Relaxed point defects in Zn3Te2Se (Cc)

Each is one defect in a periodic cell, named by the atoms that it adds and removes. Nearby atoms may have rearranged, and its site needn't be the most stable one. Unless it was free, the lattice is the bulk crystal's, which may come from another functional.

One Zn vacancy (Se10Te20Zn29), relaxed in r2SCAN+rVV10:
59
Lattice="9.6842 0 -6.8523 0 12.5894 0 8.4873 -18.8841 6.8502" pbc="T T T"
Zn 9.654 1.024 -6.811
Zn 9.809 5.199 -6.692
Zn 9.663 9.593 -6.702
Te 8.522 7.367 -5.911
Se 8.519 11.602 -5.89
Te 8.563 3.139 -5.712
Zn 12.076 -7.302 -3.406
Zn 8.418 -0.87 -3.379
Zn 4.94 5.358 -3.394
Zn 12.094 -3.27 -3.259
Zn 12.219 1.13 -3.277
Zn 8.573 7.289 -3.257
Zn 4.809 9.318 -3.323
Zn 5.078 1.039 -3.243
Te 10.767 3.19 -2.601
Te 7.407 5.084 -2.583
Te 14.569 -7.365 -2.493
Se 10.936 -5.29 -2.487
Te 7.303 -3.112 -2.513
Te 10.935 -1.046 -2.494
Se 14.564 1.015 -2.491
Se 7.366 1.116 -2.51
Te 3.695 3.184 -2.504
Se 3.684 7.3 -2.487
Te 3.665 11.53 -2.494
Te 14.602 -3.121 -2.449
Zn 7.245 0.913 -0.103
Zn 14.544 -11.648 -0.005
Zn 10.849 -9.324 0.018
Zn 7.426 -7.365 0.019
Zn 10.913 -5.357 -0.01
Zn 3.632 7.236 -0.008
Zn 14.689 -7.335 0.138
Zn 7.241 -3.028 0.108
Zn 3.78 -1.057 0.13
Zn 11.062 -1.04 0.13
Zn 3.625 3.279 0.116
Zn 14.607 -3.021 0.203
Te 13.343 -9.477 0.894
Se 9.73 -7.312 0.924
Te 6.11 -5.256 0.913
Te 9.738 -3.183 0.925
Se 6.097 -1.024 0.947
Te 2.468 1.062 0.936
Te 9.714 1.062 0.926
Te 6.121 3.099 0.916
Se 2.469 5.289 0.943
Se 13.384 -13.602 0.951
Te 13.375 -5.224 0.96
Te 2.476 -3.187 0.96
Zn 9.687 -7.231 3.412
Zn 6.047 -0.948 3.427
Zn 6.045 -9.572 3.536
Zn 6.21 -5.252 3.544
Zn 9.85 -11.539 3.551
Zn 9.687 -3.271 3.552
Te 8.52 -13.652 4.37
Te 8.535 -9.403 4.37
Se 8.522 -5.273 4.383

Sb in place of one Te atom (SbSe8Te15Zn24, atomic moments summing to 0.6 μB), relaxed in r2SCAN+rVV10:
48
Lattice="-6.0499 6.2947 6.8519 -6.0499 -6.2947 6.8519 8.4873 6.2947 6.8502" pbc="T T T"
Zn -1.223 -0.959 3.405
Zn -1.225 3.021 3.532
Se -2.373 1.005 4.342
Te 1.283 3.157 4.307
Zn -2.418 0.938 6.821
Zn -6.008 -5.38 6.866
Zn -5.904 -1.067 6.978
Zn 1.229 3.245 6.954
Zn -6.062 3.284 6.965
Zn 4.988 5.24 6.957
Zn -2.468 -3.044 7.051
Zn -2.258 5.249 7.056
Se -3.585 -0.989 7.775
Te 0.055 1.058 7.76
Te -3.571 3.085 7.758
Te 3.707 3.098 7.765
Se 0.098 5.257 7.761
Se 7.289 5.267 7.777
Zn -3.627 -0.942 10.248
Zn 0.039 5.334 10.243
Zn -7.12 1.045 10.408
Zn 0.155 1.052 10.392
Zn -3.635 3.001 10.374
Zn 3.638 2.994 10.394
Zn -3.413 7.337 10.378
Zn 3.791 7.346 10.389
Zn 0.017 9.323 10.366
Te -8.425 -1.061 11.235
Te -1.158 -1.067 11.185
Se -4.79 1.001 11.199
Se 2.466 1.003 11.197
Te -8.423 3.163 11.236
Te -1.15 3.184 11.184
Te -4.776 5.236 11.159
Te 2.497 5.219 11.197
Se -1.11 7.3 11.192
Te 2.495 9.482 11.193
Zn -4.829 0.945 13.683
Zn -1.173 7.243 13.683
Zn -1.211 3.28 13.809
Zn -4.659 5.258 13.813
Sb -9.644 1.044 14.574
Te -2.36 1.066 14.614
Te -5.975 3.127 14.593
Te 1.263 3.103 14.617
Se -2.348 5.296 14.621
Te 1.281 7.359 14.627
Zn -2.397 5.363 17.113

Sb in place of one Te atom (SbSe16Te31Zn48, charge -1), relaxed in r2SCAN+rVV10:
96
Lattice="-4.8312 0 13.703 7.2686 -12.5894 -0.0009 7.2686 12.5894 -0.0009" pbc="T T T"
Zn 7.359 -11.659 0.032
Zn 3.631 -5.347 0
Zn 7.262 0.95 0.008
Zn 7.424 -7.363 0.144
Zn 7.258 -3.016 0.117
Zn 11.057 -1.052 0.131
Zn 10.898 3.286 0.123
Zn 7.423 5.238 0.14
Zn 7.265 9.59 0.13
Zn 3.758 -0.973 0.165
Zn 3.558 3.217 0.159
Te 6.096 -9.487 0.925
Se 9.745 -7.279 0.94
Te 6.104 -5.233 0.927
Te 2.481 -3.187 0.924
Te 9.74 -3.18 0.929
Se 6.12 -1.02 0.936
Se 13.357 -1.01 0.94
Sb 2.469 1.066 0.934
Te 9.738 1.069 0.93
Te 6.098 3.124 0.92
Se 9.742 5.287 0.943
Te 6.105 7.364 0.929
Zn 6.057 -0.927 3.41
Zn 2.417 5.336 3.414
Zn 9.699 5.348 3.418
Zn 6.076 11.64 3.411
Zn 6.064 -9.569 3.534
Zn 6.213 -5.238 3.548
Zn 2.401 -3.265 3.531
Zn 9.683 -3.279 3.541
Zn 2.568 1.05 3.464
Zn 9.854 1.052 3.549
Zn 6.038 2.997 3.529
Zn 6.213 7.342 3.549
Te 4.895 -7.357 4.359
Se 8.533 -5.285 4.365
Te 4.896 -3.103 4.352
Te 1.259 -1.066 4.373
Te 8.529 -1.064 4.356
Se 4.886 1.006 4.377
Se 12.174 1.008 4.361
Te 1.263 3.185 4.378
Te 8.528 3.183 4.353
Te 4.893 5.224 4.355
Se 8.534 7.3 4.364
Te 4.897 9.477 4.359
Zn 4.862 -11.642 6.839
Zn 1.224 -5.351 6.84
Zn 8.493 -5.343 6.84
Zn 4.86 0.946 6.836
Zn 5.01 -7.347 6.974
Zn 4.838 -3.013 6.962
Zn 1.369 -1.056 6.975
Zn 8.646 -1.044 6.972
Zn 1.193 3.286 6.97
Zn 8.48 3.277 6.964
Zn 5.007 5.239 6.971
Zn 4.844 9.576 6.968
Te 3.694 -9.477 7.781
Se 7.326 -7.286 7.792
Te 3.69 -5.23 7.783
Te 0.058 -3.193 7.781
Te 7.325 -3.175 7.778
Se 3.691 -1.005 7.794
Se 10.963 -1.005 7.788
Te 0.054 1.063 7.795
Te 7.321 1.066 7.779
Te 3.685 3.111 7.782
Se 7.327 5.284 7.789
Te 3.691 7.359 7.782
Zn 3.648 -0.945 10.273
Zn 0.011 5.345 10.269
Zn 7.285 5.342 10.27
Zn 3.654 11.664 10.274
Zn 3.648 -9.593 10.401
Zn 3.797 -5.252 10.406
Zn -0.011 -3.28 10.391
Zn 7.273 -3.277 10.392
Zn 0.144 1.049 10.424
Zn 7.439 1.055 10.396
Zn 3.621 3.017 10.393
Zn 3.798 7.352 10.405
Te 2.481 -7.37 11.213
Se 6.12 -5.283 11.214
Te 2.481 -3.116 11.203
Te -1.154 -1.084 11.212
Te 6.116 -1.064 11.207
Se 2.478 1.005 11.221
Se 9.738 1.009 11.216
Te -1.143 3.202 11.215
Te 6.109 3.183 11.205
Te 2.481 5.237 11.212
Se 6.119 7.293 11.217
Te 2.486 9.489 11.209
Zn 6.073 -5.345 13.697

Sb in place of one Te atom (SbSe16Te31Zn48, charge +1, atomic moments summing to 1.3 μB), relaxed in r2SCAN+rVV10:
96
Lattice="-4.8312 0 13.703 7.2686 -12.5894 -0.0009 7.2686 12.5894 -0.0009" pbc="T T T"
Zn 7.413 -7.36 0.12
Zn 7.262 -3.029 0.109
Zn 11.05 -1.049 0.119
Zn 10.89 3.285 0.118
Zn 7.426 5.245 0.118
Zn 7.236 9.579 0.117
Zn 3.801 -1.075 0.178
Zn 3.615 3.293 0.179
Te 6.097 -9.486 0.932
Te 6.098 -5.234 0.933
Te 2.451 -3.191 0.94
Te 9.739 -3.187 0.933
Se 6.119 -1.015 0.942
Se 13.354 -1.008 0.94
Sb 2.428 1.045 0.917
Te 9.731 1.068 0.932
Te 6.1 3.11 0.935
Se 9.735 5.297 0.943
Te 6.102 7.35 0.937
Se 9.726 -7.288 0.954
Zn 6.081 -0.956 3.416
Zn 2.431 5.355 3.431
Zn 9.706 5.351 3.419
Zn 6.065 11.65 3.413
Zn 6.051 -9.585 3.54
Zn 9.694 -3.287 3.545
Zn 2.673 1.052 3.536
Zn 9.853 1.051 3.549
Zn 6.074 3.028 3.547
Zn 6.217 -5.243 3.552
Zn 2.42 -3.291 3.553
Zn 6.218 7.347 3.554
Te 1.275 -1.046 4.33
Te 1.278 3.161 4.33
Te 4.905 -7.361 4.359
Se 8.531 -5.29 4.374
Te 4.899 -3.109 4.357
Te 8.543 -1.07 4.357
Se 4.946 1.007 4.383
Se 12.168 1.004 4.371
Te 8.549 3.191 4.361
Te 4.897 5.23 4.36
Se 8.532 7.301 4.376
Te 4.909 9.482 4.362
Zn 4.856 -11.642 6.847
Zn 1.222 -5.346 6.853
Zn 8.491 -5.348 6.851
Zn 4.864 0.951 6.856
Zn 5.011 -7.348 6.976
Zn 4.845 -3.011 6.97
Zn 1.382 -1.033 6.975
Zn 8.646 -1.05 6.976
Zn 1.219 3.272 6.965
Zn 8.479 3.289 6.972
Zn 5.012 5.246 6.976
Zn 4.834 9.581 6.97
Te 3.692 -9.473 7.788
Se 7.327 -7.314 7.795
Te 3.689 -5.228 7.78
Te 0.049 -3.159 7.782
Te 7.325 -3.181 7.783
Se 3.692 -1.002 7.788
Se 10.961 -1.002 7.8
Te 0.053 1.069 7.793
Te 7.327 1.068 7.777
Te 3.692 3.115 7.781
Se 7.325 5.297 7.794
Te 3.689 7.357 7.785
Zn 3.649 -0.944 10.267
Zn 0.015 5.346 10.278
Zn 7.284 5.353 10.268
Zn 3.641 11.655 10.273
Zn 3.627 -9.582 10.396
Zn 3.797 -5.243 10.397
Zn -0.01 -3.266 10.4
Zn 7.265 -3.28 10.392
Zn 0.167 1.059 10.417
Zn 7.415 1.057 10.389
Zn 3.636 3.013 10.394
Zn 3.795 7.353 10.4
Te 2.478 -7.356 11.207
Se 6.111 -5.292 11.219
Te 2.472 -3.104 11.203
Te 6.109 -1.067 11.206
Te -1.171 -1.041 11.247
Se 2.483 1.008 11.215
Se 9.718 1.008 11.197
Te 6.113 3.195 11.21
Te 2.475 5.225 11.207
Se 6.11 7.312 11.216
Te 2.479 9.481 11.214
Te -1.169 3.169 11.252
Zn 2.473 -11.662 13.673
Zn -1.185 -5.358 13.689
Zn 6.084 -5.346 13.691
Zn 2.441 0.948 13.693
